Relaxed structures: amorphous Zn53Ga39Sn8 oxide

A learned potential made each cell by melting and quenching, and DFT then relaxed it at 0 K.

A cell of the glass, with its volume free (Ga18O57Sn3Zn24), relaxed in r2SCAN+rVV10:
102
Lattice="10.6565 0 0 0 10.6565 0 0 0 10.6565" pbc="T T T"
O 6.061 5.052 0.014
O 6.743 7.664 0.029
O 6.961 2.713 0.427
Ga 1.977 5.065 0.437
O 4.033 9.123 0.462
O 2.758 0.89 0.61
O 3.204 3.63 0.802
Zn 5.971 9.228 0.803
O 2.452 6.742 0.935
Zn 0.898 7.929 0.94
O 9.655 8.424 1.006
Zn 10.261 0.08 1.149
Zn 10.018 3.293 1.148
O 5.967 0.431 1.179
Zn 5.161 3.831 1.32
Ga 6.487 6.445 1.479
O 0.546 4.783 1.552
O 0.394 1.789 1.828
Ga 3.201 10.094 1.864
Ga 2.241 2.162 1.982
O 8.157 5.93 1.997
O 1.293 9.634 1.97
Ga 7.139 1.695 2.115
O 8.588 0.417 2.276
O 8.568 3.097 2.549
O 5.08 5.659 2.483
Zn 3.521 6.902 2.522
O 6.676 8.283 2.523
Zn 8.469 9.007 2.571
O 5.689 2.663 3.002
O 3.279 0.935 3.076
O 3.905 8.732 3.082
Ga 8.519 4.781 3.345
Ga 1.126 4.859 3.317
O 2.063 3.287 3.523
Zn 9.575 1.731 3.575
Ga 0.617 9.861 3.694
O 2.122 6.317 3.802
Ga 5.553 8.936 3.834
Zn 5.444 4.474 4.016
O 9.699 8.991 3.99
O 5.915 0.054 4.148
O 10.163 4.837 4.209
O 0.367 0.883 4.581
Sn 4.534 1.527 4.565
O 7.21 4.969 4.699
O 1.705 9.022 4.82
Zn 1.632 2.302 5.191
O 4.349 3.482 5.238
O 8.473 1.982 5.266
Ga 2.414 7.357 5.335
O 6.04 7.901 5.301
Zn 7.196 0.513 5.571
Ga 7.2 6.508 5.672
O 2.973 0.984 5.927
Zn 10.506 5.687 5.874
Zn 9.682 8.692 5.896
O 3.869 6.189 5.995
O 8.905 6.947 6.112
Zn 9.868 0.667 6.245
O 3.469 8.726 6.347
O 5.609 1.37 6.381
Ga 2.131 10.026 6.388
O 1.622 3.812 6.519
Ga 3.363 4.472 6.486
O 8.348 10.019 6.534
O 1.146 6.861 6.617
Zn 8.517 3.196 6.745
O 0.382 9.825 7.002
Sn 4.957 7.698 7.07
O 9.712 4.703 7.35
O 6.479 6.37 7.473
O 10.042 2.018 7.588
Zn 5.667 2.884 7.572
Zn 4.571 0.264 7.705
Zn 8.667 6.311 8.019
O 4.258 4.203 8.122
O 5.62 9.3 8.084
O 7.297 3.556 8.237
Zn 7.539 9.475 8.224
Sn 0.429 3.586 8.32
Zn 1.801 6.656 8.369
O 2.829 10.23 8.524
O 3.863 7.095 8.749
O 8.93 8.192 8.82
Zn 10.603 9.155 8.763
O 1.836 2.353 9.028
Zn 5.308 5.646 9.035
O 4.903 1.673 9.097
Zn 9.265 1.35 9.255
O 1.458 5.031 9.32
O 7.687 0.354 9.407
Zn 3.553 3.006 9.571
O 1.393 8.154 9.615
Ga 3.224 8.662 9.584
Ga 1.827 0.669 9.7
O 0.062 0.122 9.913
O 9.587 3.182 9.944
O 8.706 5.717 9.862
Ga 7.772 4.099 9.978
Ga 6.284 1.203 10.183
Ga 8.591 7.429 10.537

A cell of the glass, with its volume free (Ga16O55Sn4Zn23), relaxed in r2SCAN+rVV10:
98
Lattice="10.6042 0 0 0 10.6042 0 0 0 10.6042" pbc="T T T"
O 1.067 7.037 0.242
O 2.585 4.683 0.463
Zn 10.02 8.096 0.525
O 7.951 3.579 0.623
Zn 6.049 4.11 0.594
Ga 4.503 8.791 0.749
O 2.371 1.861 0.815
O 4.799 0.13 0.916
O 8.709 6.665 1.242
O 0.059 4.379 1.522
Ga 3.079 0.314 1.639
Zn 3.804 5.716 1.586
Zn 7.007 7.58 1.638
O 7.852 9.618 1.562
O 5.788 5.637 1.694
O 2.801 9.086 1.726
O 0.048 9.257 1.928
O 10.575 1.713 1.98
Ga 1.387 2.969 2.144
Zn 9.039 3.064 2.155
Zn 6.179 10.434 2.377
Ga 9.734 5.726 2.494
O 5.467 8.423 2.451
Sn 9.381 0.021 2.695
O 7.997 1.513 2.669
Ga 1.489 8.211 2.72
O 2.77 3.796 3.04
O 0.547 6.617 3.131
O 3.072 6.723 3.1
Zn 6.741 5.108 3.238
O 2.687 0.906 3.319
O 8.592 4.724 3.547
O 5.483 0.679 3.946
Zn 3.976 2.253 3.904
O 5.514 3.567 3.895
Zn 4.622 7.609 4.015
Zn 6.835 2.18 4.053
Sn 1.992 5.372 4.185
O 0.461 3.984 4.275
O 8.56 9.691 4.27
O 1.361 9.008 4.407
O 0.14 0.846 4.723
O 6.002 6.183 4.746
Ga 1.948 0.178 4.876
Zn 6.829 10.397 5.191
Ga 0.66 2.512 5.373
Ga 5.18 4.645 5.401
Zn 9.778 5.064 5.473
O 2.464 2.049 5.611
O 3.397 5.004 5.585
O 7.386 1.574 5.743
O 0.969 6.229 5.741
O 3.625 7.988 5.662
Zn 9.707 9.958 5.748
Zn 7.277 7.073 5.959
O 6.461 8.739 5.99
Sn 1.61 8.087 6.242
O 10.011 3.184 6.571
O 8.64 6.048 6.639
O 2.024 10.073 6.63
O 5.391 3.544 6.83
Ga 4.866 8.63 6.9
Ga 8.521 1.989 7.024
Zn 3.557 2.805 7.001
O 10.388 8.597 7.102
O 9.322 0.395 7.339
Zn 3.353 5.871 7.387
O 5.063 6.943 7.746
O 4.59 10.207 7.701
Zn 9.612 7.034 8.003
O 2.142 7.27 8.055
O 2.878 4.226 8.19
Ga 2.766 10.412 8.325
Zn 6.291 3.815 8.445
Zn 10.131 3.753 8.412
O 8.155 3.07 8.475
O 3.354 1.568 8.653
Ga 10.079 9.995 8.65
O 10.023 5.527 9.271
O 1.114 10.488 9.262
Zn 5.057 0.759 9.408
O 6.887 0.548 9.522
O 6.655 5.411 9.536
Ga 5.589 6.885 9.484
O 9.063 8.549 9.459
Sn 2.99 3.147 9.848
O 0.796 3.188 9.75
Ga 2.432 7.715 9.811
O 3.355 9.289 9.791
O 5.056 3.035 10.015
Zn 8.06 1.956 10.138
O 9.343 0.465 10.256
Zn 8.404 5.301 10.347
Ga 7.733 9.731 10.281
O 6.296 8.351 10.398
Zn 0.491 1.298 10.543
Ga 0.827 5.129 10.546
O 4.042 6.976 10.603

A cell of the glass, with its volume free (Ga18O56Sn3Zn23), relaxed in r2SCAN+rVV10:
100
Lattice="10.612 0 0 0 10.612 0 0 0 10.612" pbc="T T T"
O 9.819 9.755 0.008
Ga 1.036 9.592 0.08
O 4.525 9.999 0.333
Zn 0.486 3.615 0.449
O 8.67 6.826 0.392
O 4.662 2.149 0.492
Ga 6.98 5.981 0.479
Ga 8.462 8.674 0.651
Zn 3.276 0.824 0.991
O 5.554 6.984 1.124
O 10.171 1.966 1.258
Ga 5.621 8.844 1.336
O 7.193 1.792 1.45
Ga 8.519 3.098 1.493
Zn 1.012 6.282 1.462
O 6.811 4.559 1.632
O 1.664 9.995 1.763
O 3.818 4.373 1.936
O 2.788 7.006 1.946
Zn 5.497 2.942 2
O 7.399 9.046 2.16
O 2.38 1.915 2.284
Ga 4.36 6.138 2.298
O 0.742 4.49 2.372
Zn 7.764 0.354 2.516
O 0.333 7.74 2.621
Sn 0.695 0.928 2.946
Ga 2.349 3.68 2.942
O 4.396 9.005 2.862
O 8.696 3.784 3.205
Sn 2.226 8.502 3.185
O 9.511 0.193 3.362
Ga 7.026 4.663 3.571
O 5.516 5.993 3.793
O 5.777 3.289 3.926
Zn 9.805 7.383 4.029
Ga 10.318 4.009 4.085
O 6.696 0.206 4.183
O 0.933 2.576 4.225
Ga 5.242 9.682 4.348
O 1.571 10.144 4.304
O 2.743 4.574 4.595
Zn 8.45 9.924 4.798
O 2.549 7.44 4.87
Zn 5.446 1.726 4.987
O 10.56 5.753 4.96
O 4.112 0.346 5.067
O 7.616 5.488 5.144
O 8.369 7.999 5.085
Zn 4.634 4.58 5.216
Ga 6.466 6.92 5.281
O 5.461 8.382 5.59
Ga 1.733 5.864 5.656
Zn 8.19 2.175 5.779
O 9.505 3.436 5.756
Zn 2.209 2.949 5.885
Ga 2.526 10.505 5.862
O 8.856 0.448 6.287
O 4.141 2.985 6.339
Zn 9.09 5.34 6.365
O 6.571 1.715 6.627
O 5.224 5.927 6.595
Zn 3.889 7.661 6.617
O 1.744 1.277 6.818
O 0.188 9.162 6.889
O 1.35 4.308 7.013
Zn 9.093 8.262 7.001
Zn 10.555 0.42 7.116
O 2.83 9.329 7.233
O 2.228 6.647 7.32
Zn 10.393 3.338 7.555
O 7.447 8.929 7.617
Zn 7.426 0.227 7.691
Ga 5.143 2.263 7.688
Ga 1.123 7.996 7.953
O 8.974 4.631 8.152
O 10.044 7.043 8.208
Ga 5.3 5.342 8.363
O 4.819 0.681 8.572
O 10.373 1.717 8.611
O 4.693 8.073 8.557
Zn 1.769 1.805 8.745
O 5.945 3.607 8.671
Zn 2.02 5.149 8.76
Ga 6.473 8.084 8.866
Zn 7.825 3.287 9.059
Sn 3.635 9.674 9.076
O 6.742 6.232 9.226
O 7.676 1.313 9.326
O 3.847 5.276 9.425
Ga 9.574 5.807 9.56
O 1.895 8.373 9.631
O 2.178 0.314 9.904
O 1.978 3.295 9.863
Zn 9.416 1.06 10.194
Zn 6.009 0.959 10.315
O 0.658 5.576 10.292
O 6.886 9.098 10.339
Zn 3.755 3.758 10.564
O 8.927 4.046 10.578

A cell of the glass, with its volume free (Ga16O55Sn4Zn23), relaxed in r2SCAN+rVV10:
98
Lattice="10.6517 0 0 0 10.6517 0 0 0 10.6517" pbc="T T T"
O 1.639 2.548 0.216
Ga 9.539 9.905 0.617
O 3.835 0.022 0.792
O 5.331 7.87 0.823
O 1.146 5.397 1.019
O 5.472 2.594 1.109
O 3.736 5.077 1.111
Zn 2.221 1.075 1.221
O 10.507 8.404 1.342
Ga 10.291 4.276 1.394
O 6.273 10.263 1.358
O 2.579 7.788 1.511
Ga 4.072 8.976 1.587
Ga 5.128 1.063 2.046
O 8.981 0.16 2.109
O 9.159 5.55 2.117
Zn 6.513 7.179 2.131
Zn 5.133 4.117 2.166
O 8.021 8.248 2.266
O 10.399 2.921 2.597
Ga 2.39 5.868 2.603
O 1.342 10.616 2.657
O 3.416 1.709 2.848
Ga 7.44 10.088 2.845
O 6.178 5.545 2.929
Zn 1.34 8.705 2.862
Sn 9.618 7.299 3.048
Zn 10.354 1.012 3.087
Zn 7.875 4.887 3.373
O 0.913 6.883 3.448
O 4.061 9.539 3.351
O 6.358 1.021 3.461
O 3.747 6.542 3.664
O 2.185 4.308 3.848
Ga 2.769 0.179 3.88
O 5.028 3.569 4.18
Zn 9.969 3.227 4.388
Ga 3.342 2.865 4.47
O 9.788 8.8 4.516
O 6.992 9.298 4.484
O 8.441 6.517 4.657
Zn 3.612 8.148 4.697
O 8.09 3.63 4.77
Zn 5.048 5.622 4.795
O 10.506 1.222 5.045
Zn 5.944 0.172 5.114
O 2.092 9.521 5.212
O 3.237 1.178 5.369
Ga 6.412 3.073 5.365
Ga 8.189 8.274 5.375
Ga 1.674 4.799 5.589
Zn 0.119 10.005 5.683
O 0.02 4.093 5.932
O 4.462 7.173 6.144
Zn 8.187 5.252 6.173
O 2.963 3.597 6.283
O 6.184 4.759 6.284
O 6.443 1.62 6.408
O 5.001 9.819 6.428
Ga 3.234 10.355 6.632
Zn 10.568 2.239 6.699
O 1.644 6.244 6.739
O 7.695 8.035 7.113
Zn 5.795 8.198 7.42
O 9.925 9.923 7.506
Sn 3.176 7.067 7.699
Zn 5.655 0.585 7.844
O 2.636 8.995 7.84
Ga 2.8 2.589 7.866
O 8.965 5.415 7.883
Zn 0.228 5.622 8.043
O 3.711 0.92 8.114
O 1.204 1.537 8.05
Zn 5.436 4.665 8.091
O 9.311 2.426 8.192
Zn 9.09 8.196 8.433
Zn 8.747 0.554 8.562
O 4.957 6.51 8.602
Zn 0.796 10.244 8.675
O 1.142 4.052 8.808
O 3.864 3.675 9.003
Ga 8.56 3.994 8.951
O 5.307 9.318 9.061
O 10.602 7.254 9.154
O 6.945 0.783 9.335
O 6.79 4.007 9.306
Zn 3.519 10.06 9.517
Ga 0.182 2.38 9.589
O 2.58 6.475 9.616
O 8.331 9.14 10.048
O 10.169 0.59 10.094
Zn 6.324 2.402 10.148
O 1.713 9.547 10.209
Sn 2.452 4.357 10.332
Ga 6.59 9.73 10.286
O 9.603 3.621 10.473
Zn 4.509 6.489 10.491
Sn 1.203 7.641 10.63

A cell of the glass, with its volume free (Ga18O56Sn3Zn23), relaxed in r2SCAN+rVV10:
100
Lattice="10.6795 0 0 0 10.6795 0 0 0 10.6795" pbc="T T T"
O 5.568 6.567 0.349
O 6.089 3.624 0.383
Ga 1.357 4.885 0.532
Zn 4.183 3.623 0.558
Zn 9.849 7.33 0.551
O 2.748 7.897 0.605
O 8.559 9.075 0.585
O 1.613 0.182 0.698
Zn 7.007 5.275 0.658
Ga 7.056 2.143 0.766
O 8.774 2.964 0.902
O 4.998 9.537 0.923
Zn 3.601 0.313 0.958
Ga 4.475 7.762 1.186
O 2.992 4.966 1.321
O 10.537 5.562 1.335
Ga 1.43 9.079 1.371
Zn 1.479 1.974 1.488
O 3.562 2.117 1.824
O 0.002 8.219 2.242
O 6.353 1.36 2.314
O 7.924 5.588 2.281
Zn 6.114 10.109 2.372
Sn 9.427 4.239 2.467
Zn 9.16 9.449 2.498
O 0.365 2.966 2.694
O 4.739 7.177 2.934
O 2.427 9.71 2.875
Zn 3.763 5.297 3.028
Ga 4.934 2.326 3.096
Zn 6.768 6.931 3.138
O 7.429 8.779 3.088
O 5.409 4.121 3.459
Zn 0.437 6.898 3.505
O 9.921 0.099 3.623
O 8.329 3.157 3.807
O 2.311 6.95 4.049
Zn 1.134 0.078 4.117
O 10.492 5.163 4.071
O 5.056 9.85 4.097
Sn 3.522 8.6 4.183
Ga 0.947 3.424 4.391
Zn 8.842 1.391 4.526
Ga 6.961 4.229 4.542
O 2.622 4.353 4.472
O 4.49 1.796 4.765
O 7.19 6.068 4.848
Zn 6.846 9.49 4.759
O 1.609 1.753 4.998
O 10.123 7.42 5.377
Ga 3.052 5.961 5.54
O 2.04 9.478 5.505
O 7.157 0.533 5.643
Zn 3.304 2.948 5.776
O 4.168 7.499 5.801
Ga 8.323 7.064 5.882
O 10.533 3.59 6.033
Ga 10.502 5.434 6.001
Ga 5.4 0.931 6.087
O 7.083 3.499 6.237
O 7.358 8.524 6.344
Zn 0.9 8.064 6.441
O 9.587 1.135 6.477
O 3.991 4.815 6.708
O 1.498 6.014 6.697
Zn 0.733 1.757 6.812
Zn 8.796 2.896 6.842
Zn 5.473 8.322 6.942
O 4.633 10.121 6.983
Zn 8.396 10.384 6.984
O 9.068 5.915 7.152
Ga 2.819 9.939 7.15
O 4.807 2.139 7.38
Zn 5.619 3.92 7.428
O 2.097 3.064 7.485
O 1.96 0.636 8.042
O 1.834 8.635 8.041
Sn 2.568 4.881 8.228
O 6.422 5.395 8.422
Ga 3.378 1.959 8.61
O 8.694 9.45 8.555
O 8.993 3.548 8.731
Ga 8.275 5.23 8.664
O 3.541 6.629 8.787
O 5.904 8.378 8.895
Ga 5.292 6.604 9.226
O 3.672 3.672 9.406
O 1.244 5.765 9.537
Zn 7.754 8.092 9.549
Zn 0.954 10.436 9.522
Ga 1.98 7.543 9.571
O 10.08 0.956 9.739
Zn 5.555 10.223 9.706
O 4.084 0.743 9.802
Ga 9.927 2.743 10.111
O 8.403 6.359 10.12
Ga 8.716 10.488 10.081
O 7.118 0.741 10.223
O 0.53 8.578 10.316
O 0.967 3.157 10.616

A cell of the glass, with its volume free (Ga16O55Sn4Zn23), relaxed in r2SCAN+rVV10:
98
Lattice="10.4659 0 0 0 10.4659 0 0 0 10.4659" pbc="T T T"
Ga 4.681 3.177 0.013
Ga 2.956 0.433 0.192
Ga 9.902 5.469 0.219
Ga 1.512 3.124 0.391
O 8.706 0.969 0.506
O 3.113 9.117 0.615
O 1.287 1.26 0.697
Ga 6.89 6.61 0.911
O 5.773 10.236 0.964
O 3.927 1.787 1.073
Zn 3.395 5.77 1.517
O 8.159 8.17 1.603
O 4.64 4.223 1.816
O 6.741 2.332 1.881
O 1.972 4.205 1.858
O 10.15 5.855 1.983
O 5.477 7.258 2.031
Ga 8.512 1.83 2.136
O 7.51 5.319 2.145
Zn 6.463 8.92 2.181
O 10.066 2.767 2.349
Sn 5.202 0.928 2.494
Zn 2.651 8.868 2.539
Zn 9.491 9.165 2.725
Zn 0.836 1.123 2.844
Ga 0.334 4.346 2.765
Sn 6.287 4.024 3.027
O 2.825 6.885 3.046
O 0.94 9.647 3.03
Zn 3.304 3.414 3.225
Zn 8.745 6.391 3.296
O 3.673 10.388 3.311
O 9.131 0.598 3.41
O 6.462 10.208 3.668
Zn 4.746 6.999 3.774
O 5.038 2.439 3.946
O 1.936 2.212 3.977
O 9.616 7.871 4.162
O 7.585 3.176 4.381
O 5.525 5.353 4.403
O 0.448 4.91 4.509
Ga 1.943 6.076 4.522
O 2.957 4.554 4.911
Zn 3.217 0.937 4.982
Zn 0.742 9.062 4.964
Ga 9.274 1.108 5.209
O 8.181 5.822 5.291
O 4.697 8.204 5.301
Ga 5.961 9.622 5.333
Ga 6.347 2.127 5.48
Ga 1.46 3.376 5.562
Zn 9.007 4.103 5.594
O 1.785 7.466 5.655
O 10.21 2.617 5.766
Zn 8.843 7.714 5.876
Ga 6.504 5.347 5.95
O 5.122 0.687 6.073
O 2.297 10.053 6.144
O 10.01 10.115 6.068
O 7.769 1.243 6.297
O 7.27 8.844 6.317
O 2.753 2.304 6.509
Zn 3.945 3.843 6.523
O 5.892 3.611 6.593
Sn 3.255 8.406 6.683
O 1.137 4.425 7.327
Zn 8.589 10.132 7.38
Zn 1.642 0.912 7.498
O 6.532 6.274 7.549
O 3.93 5.489 7.602
O 8.494 4.073 7.707
O 9.416 7.57 7.697
Zn 4.692 0.682 8.002
Zn 8.506 5.956 8.135
Zn 6.544 8.297 8.083
O 4.653 8.986 8.129
Zn 10.208 3.242 8.163
O 10.452 1.322 8.422
Zn 6.892 3.241 8.379
O 2.421 7.705 8.361
Sn 2.232 5.419 8.703
Zn 0.525 8.007 8.706
O 2.994 0.598 8.873
Ga 5.262 5.821 8.914
O 7.691 9.641 8.997
O 5.753 1.865 9.197
O 2.917 3.648 9.728
O 0.752 6.281 9.706
O 5.948 4.381 9.796
Ga 3.926 8.127 9.763
O 5.851 7.392 9.861
Zn 6.942 0.576 10.14
Ga 10.272 0.589 10.089
O 10.38 3.735 10.149
O 3.596 6.252 10.13
O 8.357 6.344 10.108
O 0.013 9.244 10.094
Zn 8.711 8.457 10.187
